Relaxed surfaces of Cu3Ge (Pmmn)

Miller indices refer to the conventional cell with roughly a = 4.1 Å, b = 5.3 Å, c = 4.5 Å. A slab's termination, or an adsorbate's site, needn't be the most stable one. Unless it was free, the lattice is the bulk crystal's, which may come from another functional.

A (001) slab (12 Cu and 4 Ge atoms), relaxed in r2SCAN:
16
Lattice="4.1733 0 0 0 5.2386 0 0 0 21.6995" pbc="T T F"
Ge 1.043 1.31 7.18
Cu 1.043 3.929 7.271
Cu 3.13 0.029 7.797
Cu 3.13 2.59 7.797
Cu 1.043 0.023 9.411
Cu 1.043 2.596 9.411
Ge 3.13 3.929 9.965
Cu 3.13 1.31 10.075
Cu 1.043 3.929 11.625
Ge 1.043 1.31 11.735
Cu 3.13 2.642 12.289
Cu 3.13 5.216 12.289
Cu 1.043 2.649 13.903
Cu 1.043 5.209 13.903
Cu 3.13 1.31 14.429
Ge 3.13 3.929 14.52

A (001) slab with H added as an adsorbate (24 Cu, 8 Ge and 1 H atoms), relaxed in r2SCAN with the first 16 atoms held:
33
Lattice="4.1733 5.2386 0 -4.1733 5.2386 0 0 0 21.6995" pbc="T T F"
Ge 1.043 1.31 5.93
Ge 1.043 6.548 5.93
Cu -3.13 3.929 6.021
Cu 1.043 3.929 6.021
Cu -1.043 2.59 6.547
Cu -1.043 5.268 6.547
Cu 3.13 5.268 6.547
Cu -1.043 7.828 6.547
Cu 1.043 2.596 8.161
Cu -3.13 5.262 8.161
Cu 1.043 5.262 8.161
Cu 1.043 7.835 8.161
Ge -1.043 3.929 8.715
Ge 3.13 3.929 8.715
Cu -1.043 1.31 8.825
Cu -1.043 6.548 8.825
Cu -3.126 3.934 10.404
Cu 1.047 3.924 10.404
Ge -3.129 6.548 10.444
Ge 1.042 6.548 10.483
Cu -1.036 2.63 11.028
Cu -1.048 5.227 11.031
Cu 3.137 5.228 11.028
Cu -1.048 7.87 11.031
Cu 1.026 2.668 12.702
Cu -3.147 5.19 12.702
Cu 1.006 5.225 12.679
Cu 1.006 7.871 12.679
Ge -1.06 3.906 13.222
Ge 3.113 3.952 13.222
Cu -1.094 6.548 13.223
Cu 3.094 6.548 13.18
H -2.822 6.548 13.669

A (001) slab with H added as an adsorbate (24 Cu, 8 Ge and 1 H atoms), relaxed in r2SCAN with the first 16 atoms held:
33
Lattice="4.1733 5.2386 0 -4.1733 5.2386 0 0 0 21.6995" pbc="T T F"
Ge 1.043 1.31 5.93
Ge 1.043 6.548 5.93
Cu -3.13 3.929 6.021
Cu 1.043 3.929 6.021
Cu -1.043 2.59 6.547
Cu -1.043 5.268 6.547
Cu 3.13 5.268 6.547
Cu -1.043 7.828 6.547
Cu 1.043 2.596 8.161
Cu -3.13 5.262 8.161
Cu 1.043 5.262 8.161
Cu 1.043 7.835 8.161
Ge -1.043 3.929 8.715
Ge 3.13 3.929 8.715
Cu -1.043 1.31 8.825
Cu -1.043 6.548 8.825
Cu -3.13 3.929 10.401
Cu 1.043 3.928 10.401
Ge 1.043 6.547 10.439
Ge 1.043 1.309 10.478
Cu -1.049 2.629 11.031
Cu -1.038 5.226 11.032
Cu 3.125 5.226 11.032
Cu -1.038 7.867 11.031
Cu 1.043 2.612 12.684
Cu -3.13 5.239 12.684
Cu 1.043 5.162 12.684
Cu 1.043 7.928 12.683
Ge -1.043 3.926 13.225
Cu -1.001 6.545 13.204
Cu 3.087 6.545 13.204
Ge -1.043 9.165 13.225
H 1.043 6.546 13.64

A (001) slab with H added as an adsorbate (24 Cu, 8 Ge and 1 H atoms), relaxed in r2SCAN with the first 16 atoms held:
33
Lattice="4.1733 5.2386 0 -4.1733 5.2386 0 0 0 21.6995" pbc="T T F"
Ge 1.043 1.31 5.93
Ge 1.043 6.548 5.93
Cu -3.13 3.929 6.021
Cu 1.043 3.929 6.021
Cu -1.043 2.59 6.547
Cu -1.043 5.268 6.547
Cu 3.13 5.268 6.547
Cu -1.043 7.828 6.547
Cu 1.043 2.596 8.161
Cu -3.13 5.262 8.161
Cu 1.043 5.262 8.161
Cu 1.043 7.835 8.161
Ge -1.043 3.929 8.715
Ge 3.13 3.929 8.715
Cu -1.043 1.31 8.825
Cu -1.043 6.548 8.825
Cu 1.049 3.929 10.34
Cu 1.038 9.168 10.34
Ge 1.043 1.31 10.5
Ge 1.043 6.548 10.5
Cu -1.043 2.647 11.036
Cu -1.043 5.211 11.036
Cu 3.13 5.208 11.082
Cu -1.043 7.888 11.082
Cu 1.064 2.672 12.655
Cu -3.151 5.186 12.655
Cu 1.064 5.186 12.655
Cu 1.023 7.911 12.655
Cu -1.043 1.324 13.164
Cu -1.043 6.533 13.164
Ge -1.043 3.929 13.262
Ge 3.13 3.929 13.515
H 3.13 3.929 15.064

A (001) slab with S added as an adsorbate (24 Cu, 8 Ge and 1 S atoms), relaxed in r2SCAN with the first 16 atoms held:
33
Lattice="4.1733 5.2386 0 -4.1733 5.2386 0 0 0 21.6995" pbc="T T F"
Ge 1.043 1.31 5.93
Ge 1.043 6.548 5.93
Cu -3.13 3.929 6.021
Cu 1.043 3.929 6.021
Cu -1.043 2.59 6.547
Cu -1.043 5.268 6.547
Cu 3.13 5.268 6.547
Cu -1.043 7.828 6.547
Cu 1.043 2.596 8.161
Cu -3.13 5.262 8.161
Cu 1.043 5.262 8.161
Cu 1.043 7.835 8.161
Ge -1.043 3.929 8.715
Ge 3.13 3.929 8.715
Cu -1.043 1.31 8.825
Cu -1.043 6.548 8.825
Cu 1.043 3.933 10.403
Ge 1.043 6.548 10.438
Cu 1.043 9.161 10.406
Ge 1.043 1.309 10.45
Cu -1.035 2.616 11.053
Cu -1.052 5.24 11.051
Cu 3.139 5.24 11.051
Cu -1.052 7.855 11.053
Cu 1.043 5.132 12.621
Cu 1.043 7.962 12.628
Cu 1.043 2.584 12.694
Cu -3.13 5.271 12.696
Ge -1.044 3.928 13.228
Ge -1.043 9.167 13.228
Cu -1.005 6.546 13.328
Cu 3.092 6.546 13.328
S 1.043 6.545 14.42

A (001) slab with S added as an adsorbate (24 Cu, 8 Ge and 1 S atoms), relaxed in r2SCAN with the first 16 atoms held:
33
Lattice="4.1733 5.2386 0 -4.1733 5.2386 0 0 0 21.6995" pbc="T T F"
Ge 1.043 1.31 5.93
Ge 1.043 6.548 5.93
Cu -3.13 3.929 6.021
Cu 1.043 3.929 6.021
Cu -1.043 2.59 6.547
Cu -1.043 5.268 6.547
Cu 3.13 5.268 6.547
Cu -1.043 7.828 6.547
Cu 1.043 2.596 8.161
Cu -3.13 5.262 8.161
Cu 1.043 5.262 8.161
Cu 1.043 7.835 8.161
Ge -1.043 3.929 8.715
Ge 3.13 3.929 8.715
Cu -1.043 1.31 8.825
Cu -1.043 6.548 8.825
Cu 1.042 3.906 10.349
Cu 1.025 9.113 10.377
Ge 1.01 1.317 10.454
Ge 1.03 6.53 10.487
Cu -1.079 5.199 10.994
Cu 3.111 5.225 11.057
Cu -1.045 7.852 11.053
Cu -1.073 2.63 11.17
Cu 0.98 2.634 12.642
Cu -3.15 5.17 12.568
Cu 1.031 5.164 12.606
Cu 0.991 7.794 12.727
Cu -1.15 6.544 13.192
Ge 3.064 3.856 13.268
Ge -0.996 4.086 13.344
Cu 3.178 6.32 13.346
S -1.956 2.541 14.698
